Relaxed structures from a DFT study of the gas-phase ligand exchange IrF6 + AlH(CH3)2 → IrHF5 + Al(CH3)2F

They can include metastable forms and fragments. Learned potentials proposed many of the starting structures.

The products' complex (1 Al, 2 C, 6 F, 7 H and 1 Ir atoms, quartet), relaxed in ωB97X-D3(BJ):
17
pbc="F F F"
Ir 1.202 -1.2 -1.898
F 0.018 0.395 -1.842
F 2.555 -0.133 -1.289
F 2.276 -2.723 -1.78
F 0.296 -1.108 0.104
F -2.264 0.034 -0.412
F -0.217 -2.181 -2.488
Al -0.677 0.374 -0.055
C 0.045 2.009 0.691
H -0.595 2.448 1.471
H 1.039 1.83 1.133
H 0.169 2.763 -0.104
C -1.368 -0.335 2.384
H -1.658 -1.331 2.039
H -2.144 0.422 2.516
H -0.402 -0.201 2.875
H 1.727 -1.062 -3.344

The reactants' complex (1 Al, 2 C, 6 F, 7 H and 1 Ir atoms, quartet), relaxed in ωB97X-D3(BJ):
17
pbc="F F F"
Ir 1.924 1.353 -0.588
F 2.646 0.086 0.519
F 3.481 1.495 -1.574
F 1.072 -0.135 -1.595
F 2.577 2.737 0.457
F 0.185 1.053 0.366
F 1.028 2.513 -1.682
Al -0.551 -0.379 -0.599
C -0.232 -2.082 0.271
H -1.159 -2.604 0.557
H 0.374 -1.951 1.183
H 0.334 -2.75 -0.399
C -2.452 0.114 1.121
H -3.171 -0.613 0.736
H -1.855 -0.147 1.998
H -2.585 1.168 0.864
H -1.617 0.142 -1.636
